Relaxed surfaces of TaNb3Be4B4 (P-6m2)

Miller indices refer to the conventional cell with roughly a = 6.5 Å, c = 3.2 Å. A slab's termination, or an adsorbate's site, needn't be the most stable one. Unless it was free, the lattice is the bulk crystal's, which may come from another functional.

A (20-21) slab (20 B, 20 Be, 15 Nb and 5 Ta atoms), relaxed in r2SCAN with the first 20 atoms held:
60
Lattice="6.5292 0 0 3.2646 8.6209 0 0 0 24.1511" pbc="T T F"
B 1.638 0.591 10.299
B 4.891 0.591 10.299
B 3.265 4.904 10.296
B 6.529 4.909 10.291
Be 3.265 3.668 11.718
Be 6.529 3.668 11.719
Be 4.896 7.978 11.719
Be 8.162 7.978 11.719
Ta 3.265 1.204 12.075
Nb 6.529 1.203 12.076
Nb 4.896 5.514 12.074
Nb 8.163 5.514 12.074
B 1.638 3.047 12.433
B 4.891 3.047 12.433
B 3.265 7.36 12.43
B 6.529 7.365 12.425
Be 1.632 1.813 13.853
Be 4.898 1.813 13.853
Be 3.265 6.124 13.852
Be 6.529 6.124 13.853
Be 1.63 3.118 7.369
Be 4.899 3.118 7.369
Be 3.265 7.421 7.39
Be 6.529 7.418 7.375
Nb 1.637 0.575 7.946
Nb 4.893 0.575 7.946
Nb 3.265 4.887 7.937
Ta 6.529 4.884 7.967
B 3.265 2.43 8.084
B 6.529 2.438 8.086
B 4.907 6.731 8.088
B 8.152 6.731 8.088
Be 3.265 1.226 9.587
Be 6.529 1.222 9.588
Be 4.892 5.536 9.594
Be 8.167 5.536 9.594
Nb 1.635 3.065 9.928
Nb 4.894 3.065 9.928
Nb 3.265 7.374 9.932
Ta 6.529 7.379 9.928
Ta 3.265 3.657 14.207
Nb 6.529 3.658 14.212
Nb 4.896 7.969 14.211
Nb 8.163 7.969 14.211
B 3.265 1.197 14.594
B 6.529 1.195 14.604
B 4.891 5.5 14.598
B 8.167 5.5 14.598
Be 1.632 4.285 16.146
Be 4.897 4.285 16.146
Be 3.265 8.593 16.148
Be 6.529 8.59 16.149
Nb 1.638 1.884 16.281
Nb 4.891 1.884 16.281
Ta 3.265 6.188 16.255
Nb 6.529 6.186 16.29
B 3.265 3.48 16.564
B 6.529 3.459 16.559
B 4.893 7.761 16.564
B 8.166 7.761 16.564

A (0001) slab (16 B, 16 Be, 12 Nb and 4 Ta atoms), relaxed in r2SCAN with the first 24 atoms held:
48
Lattice="6.5292 0 0 -3.2646 5.6544 0 0 0 26.2882" pbc="T T F"
Ta 0 0 10.704
Nb -1.631 2.828 10.704
Nb 1.631 2.828 10.704
Nb 0 5.653 10.704
B 1.626 0.939 12.331
B 4.903 0.939 12.331
Be 0 1.886 12.331
Be 3.265 1.885 12.331
B 0 3.77 12.331
B 3.265 3.776 12.331
Be -1.632 4.712 12.331
Be 1.632 4.712 12.331
Ta 0 0 13.958
Nb -1.631 2.828 13.958
Nb 1.631 2.828 13.958
Nb 0 5.653 13.958
B 1.626 0.939 15.584
B 4.903 0.939 15.584
Be 0 1.886 15.584
Be 3.265 1.885 15.584
B 0 3.77 15.584
B 3.265 3.776 15.584
Be -1.632 4.712 15.584
Be 1.632 4.712 15.584
Ta 0 0 7.544
Nb -1.627 2.83 7.523
Nb 1.627 2.83 7.523
Nb 0 5.649 7.523
B 1.626 0.939 9.028
B 4.903 0.939 9.028
B 0 3.77 9.027
B 3.265 3.777 9.028
Be 0 1.889 9.072
Be 3.265 1.885 9.063
Be -1.628 4.71 9.072
Be 1.628 4.71 9.072
Ta 0 0 17.287
Nb 3.265 0 17.291
Nb -1.632 2.827 17.291
Nb 1.632 2.827 17.291
B 1.629 0.94 18.538
B 4.9 0.94 18.538
B 0 3.77 18.537
B 3.265 3.774 18.538
Be 0 1.881 18.942
Be -1.636 4.714 18.942
Be 1.636 4.714 18.942
Be 3.265 1.885 18.951

A (11-21) slab (20 B, 20 Be, 15 Nb and 5 Ta atoms), relaxed in r2SCAN with the first 24 atoms held:
60
Lattice="7.295 0 0 -1.4706 7.1452 0 0 0 25.2756" pbc="T T F"
B 2.177 1.184 10.904
Be 0.715 2.37 10.908
Ta 2.903 3.561 10.908
B 5.084 4.751 10.912
Be 3.628 5.943 10.907
Nb 5.814 7.134 10.908
Nb 4.365 0.879 12.059
B 6.55 2.069 12.06
Be 5.09 3.26 12.06
Nb -0.019 4.45 12.061
B 2.173 5.637 12.06
Be 0.706 6.833 12.06
Be 6.55 0.578 13.212
Nb 1.441 1.769 13.212
B 3.628 2.965 13.208
Be 2.167 4.15 13.213
Ta 4.354 5.341 13.212
B -0.76 6.531 13.216
B 5.094 0.273 14.365
Be 3.628 1.468 14.365
Nb 5.816 2.659 14.364
B 0.706 3.85 14.365
Be -0.754 5.04 14.365
Nb 1.432 6.23 14.365
Be 5.096 3.269 7.44
Be 0.697 6.859 7.424
Nb 4.331 0.817 7.568
B 6.642 2.236 7.556
Nb -0.027 4.384 7.569
B 2.229 5.807 7.56
Be 6.587 0.585 8.465
Be 2.208 4.157 8.471
B 3.638 2.919 8.595
Nb 4.364 5.354 8.642
B -0.734 6.504 8.595
Ta 1.454 1.777 8.652
B 5.124 0.296 9.731
B 0.747 3.864 9.735
Be 3.648 1.468 9.778
Nb 5.815 2.666 9.786
Be -0.738 5.04 9.775
Nb 1.436 6.239 9.781
B 2.156 1.136 15.532
Be 0.714 2.352 15.478
Nb 2.892 3.559 15.49
B 5.077 4.721 15.535
Be 3.627 5.924 15.496
Ta 5.8 7.129 15.49
Nb 4.351 0.861 16.635
Nb -0.025 4.43 16.639
B 6.6 2.061 16.679
B 2.211 5.626 16.685
Be 5.087 3.219 16.801
Be 0.713 6.787 16.799
Ta 1.502 1.795 17.661
B 3.481 2.856 17.722
Nb 4.424 5.381 17.696
B -0.888 6.474 17.726
Be 6.537 0.595 17.855
Be 2.15 4.145 17.857

A (10-11) slab (16 B, 16 Be, 12 Nb and 4 Ta atoms), relaxed in r2SCAN with the first 20 atoms held:
48
Lattice="6.5292 0 0 3.2646 6.5238 0 0 0 25.7127" pbc="T T F"
Be 1.633 1.617 10.741
Be 4.896 1.617 10.741
B 3.265 0.801 11.211
B 6.529 0.807 11.207
Nb 3.265 3.244 11.681
Ta 6.529 3.246 11.681
Be 3.265 5.691 12.151
Be 6.529 5.691 12.15
B 4.903 4.871 12.622
B 8.156 4.871 12.622
Nb 1.634 0.796 13.09
Nb 4.896 0.796 13.09
Be 1.633 3.24 13.561
Be 4.896 3.24 13.561
B 3.265 2.423 14.031
B 6.529 2.429 14.027
Nb 3.265 4.867 14.501
Ta 6.529 4.868 14.501
Be 3.265 0.791 14.97
Be 6.529 0.79 14.971
Nb 4.904 3.922 7.621
Nb 8.155 3.922 7.621
Be 1.629 0.003 7.79
Be 4.9 0.003 7.79
B 3.265 5.657 8.274
B 6.529 5.651 8.267
Nb 3.265 1.635 8.904
Ta 6.529 1.637 8.909
Be 3.265 4.082 9.348
Be 6.529 4.086 9.351
B 1.625 3.241 9.792
B 4.904 3.241 9.792
Nb 4.898 5.716 10.246
Nb 8.161 5.716 10.246
B 4.903 6.461 15.419
B 8.156 6.461 15.419
Nb 1.631 2.451 15.927
Nb 4.898 2.451 15.927
Be 4.894 4.841 16.494
Be 8.164 4.841 16.494
B 3.265 3.998 16.716
B 6.529 4.021 16.734
Ta 3.265 0.01 17.268
Nb 6.529 0.004 17.3
Be 3.265 2.4 17.856
Be 6.529 2.405 17.867
B 1.633 1.329 17.969
B 4.896 1.329 17.969

A (30-31) slab (28 B, 28 Be, 21 Nb and 7 Ta atoms), relaxed in r2SCAN with the first 30 atoms held:
84
Lattice="6.5292 0 0 3.2646 11.2807 0 0 0 26.3172" pbc="T T F"
Be 1.632 0.916 11.528
Be 4.898 0.916 11.528
Ta 3.265 2.797 11.528
Nb 6.529 2.796 11.529
B 1.638 4.675 11.531
B 4.891 4.675 11.531
B 3.265 0.448 12.338
B 6.529 0.444 12.344
Be 3.265 7.965 12.343
Be 6.529 7.965 12.344
Nb 4.896 9.845 12.343
Nb 8.163 9.845 12.343
Be 1.632 3.732 13.159
Be 4.898 3.732 13.159
Ta 3.265 5.612 13.159
Nb 6.529 5.612 13.16
B 4.891 7.491 13.162
B 8.167 7.491 13.162
Nb 1.631 1.38 13.974
Nb 4.898 1.38 13.974
B 3.265 3.263 13.969
B 6.529 3.26 13.974
Be 3.265 10.781 13.974
Be 6.529 10.78 13.974
Be 4.898 6.547 14.79
Be 8.161 6.547 14.79
Ta 3.265 8.428 14.79
Nb 6.529 8.427 14.791
B 4.891 10.306 14.793
B 8.167 10.306 14.793
Be 6.529 10.935 7.546
Be 3.265 10.976 7.573
Be 4.896 6.62 8.195
Be 8.162 6.62 8.195
B 4.909 10.284 8.264
B 8.149 10.284 8.264
Nb 3.265 8.485 8.366
Ta 6.529 8.475 8.406
Be 3.265 2.302 8.953
Be 6.529 2.286 8.951
B 3.265 6.082 9.018
B 6.529 6.092 9.018
Nb 1.635 4.185 9.213
Nb 4.894 4.185 9.213
B 1.641 1.897 9.896
B 4.888 1.897 9.896
Be 4.892 9.385 9.914
Be 8.166 9.385 9.914
Nb 3.265 11.246 9.943
Ta 6.529 11.248 9.942
Be 3.265 5.153 10.705
Be 6.529 5.152 10.707
Nb 4.893 7.025 10.707
Nb 8.165 7.025 10.707
B 3.265 8.898 10.703
B 6.529 8.908 10.704
Be 3.265 2.323 15.612
Be 6.529 2.318 15.601
Nb 1.63 4.197 15.608
Nb 4.899 4.197 15.608
B 3.265 6.095 15.641
B 6.529 6.092 15.65
Be 4.899 9.367 16.412
Be 8.159 9.367 16.412
Ta 3.265 11.242 16.41
Nb 6.529 11.243 16.417
B 1.626 1.852 16.461
B 4.903 1.852 16.461
Nb 4.896 7.059 17.174
Nb 8.163 7.059 17.174
B 3.265 8.867 17.251
B 6.529 8.859 17.265
Be 3.265 5.179 17.39
Be 6.529 5.181 17.389
Nb 3.265 2.842 17.983
Ta 6.529 2.836 17.951
B 1.627 4.479 17.961
B 4.902 4.479 17.961
Be 1.635 0.949 18.207
Be 4.895 0.949 18.207
Nb 4.884 9.924 18.724
Nb 8.174 9.924 18.724
B 3.265 0.205 18.759
B 6.529 0.239 18.754

A (11-21) slab (40 B, 40 Be, 30 Nb and 10 Ta atoms), relaxed in r2SCAN:
120
Lattice="9.2183 0 0 0 11.3088 0 0 0 26.4313" pbc="T T F"
Be 0.008 0.975 7.427
Be 4.601 0.98 7.431
Ta 2.214 0.013 7.613
Nb 6.81 0.009 7.575
B 0.152 10.431 7.556
B 4.724 10.443 7.555
Be 8.082 3.796 8.547
Be 3.427 9.393 8.459
Be 8.039 9.394 8.452
B 3.405 1.885 8.582
B 8.018 1.891 8.575
Be 3.465 3.789 8.566
Nb 1.062 8.537 8.647
B 3.626 7.547 8.74
B 8.248 7.537 8.74
Nb 5.666 8.543 8.653
Nb 5.715 2.746 8.759
Nb 1.104 2.751 8.751
Be 6.902 6.557 9.548
Be 2.292 6.557 9.552
B 2.256 4.672 9.71
B 6.882 4.668 9.706
B 2.29 10.362 9.732
B 6.888 10.359 9.727
Be 2.282 0.937 9.812
Be 6.894 0.933 9.792
Nb 4.58 5.659 9.785
Ta 9.187 5.652 9.791
Ta 4.587 11.306 9.792
Nb 9.193 11.305 9.79
B 1.118 1.886 10.934
B 5.732 1.876 10.931
Nb 3.433 2.821 10.918
Nb 8.044 2.817 10.913
Be 1.128 3.768 10.925
Be 5.736 3.77 10.924
B 1.159 7.521 10.854
B 5.769 7.529 10.851
Nb 3.439 8.496 10.904
Nb 8.048 8.496 10.904
Be 1.134 9.42 10.912
Be 5.745 9.42 10.911
B 9.194 4.725 12.045
Ta 2.294 5.658 12.009
Nb 6.901 5.659 12.011
Be 4.6 6.607 12.033
Be 9.208 6.608 12.036
Be 4.576 0.939 12.093
Be 9.187 0.938 12.093
B 4.577 4.725 12.054
B 4.597 10.365 12.074
B 9.197 10.365 12.082
Nb 2.27 11.308 12.099
Ta 6.88 11.307 12.094
B 3.414 1.888 13.227
B 8.023 1.88 13.227
Nb 1.121 2.827 13.222
Nb 5.729 2.827 13.224
Be 3.426 3.77 13.218
Be 8.034 3.77 13.216
B 3.446 7.535 13.204
B 8.055 7.542 13.205
Nb 1.13 8.481 13.209
Nb 5.74 8.481 13.207
Be 3.435 9.424 13.215
Be 8.044 9.425 13.214
B 2.272 4.711 14.349
Ta 4.589 5.653 14.338
Nb 9.199 5.653 14.332
Be 2.283 6.593 14.338
Be 6.893 6.593 14.338
Nb 4.568 0.004 14.421
Ta 9.176 0.004 14.422
Be 2.261 0.954 14.396
Be 6.869 0.953 14.398
B 6.872 4.71 14.357
B 2.275 10.38 14.386
B 6.893 10.379 14.378
Nb 3.421 2.842 15.527
Nb 8.03 2.841 15.527
Be 1.117 3.766 15.52
Be 5.724 3.766 15.52
B 1.133 7.54 15.498
B 5.738 7.53 15.501
Nb 3.425 8.471 15.518
Nb 8.036 8.475 15.514
Be 1.123 9.422 15.507
Be 5.733 9.424 15.507
B 1.092 1.867 15.577
B 5.7 1.874 15.58
Nb 6.889 0.005 16.646
Nb 2.276 5.651 16.642
Ta 6.882 5.651 16.639
Be 4.576 6.587 16.639
Be 9.187 6.592 16.619
Ta 2.283 11.306 16.64
B 4.582 4.705 16.704
B 9.179 4.707 16.699
B 4.588 10.323 16.725
B 9.213 10.326 16.721
Be 4.567 0.902 16.883
Be 9.177 0.903 16.879
B 3.221 1.882 17.691
B 7.844 1.893 17.691
Nb 1.147 8.406 17.68
Nb 5.754 8.401 17.672
Nb 1.189 2.883 17.784
Nb 5.803 2.889 17.778
B 8.065 7.539 17.849
B 3.452 7.546 17.857
Be 3.387 9.45 17.884
Be 8.004 9.443 17.866
Be 3.431 3.74 17.979
Be 8.043 3.739 17.973
Ta 0.037 5.667 18.818
B 2.099 4.777 18.876
B 6.745 4.789 18.877
Nb 4.659 5.663 18.856
Be 2.243 6.629 19.004
Be 6.869 6.634 19
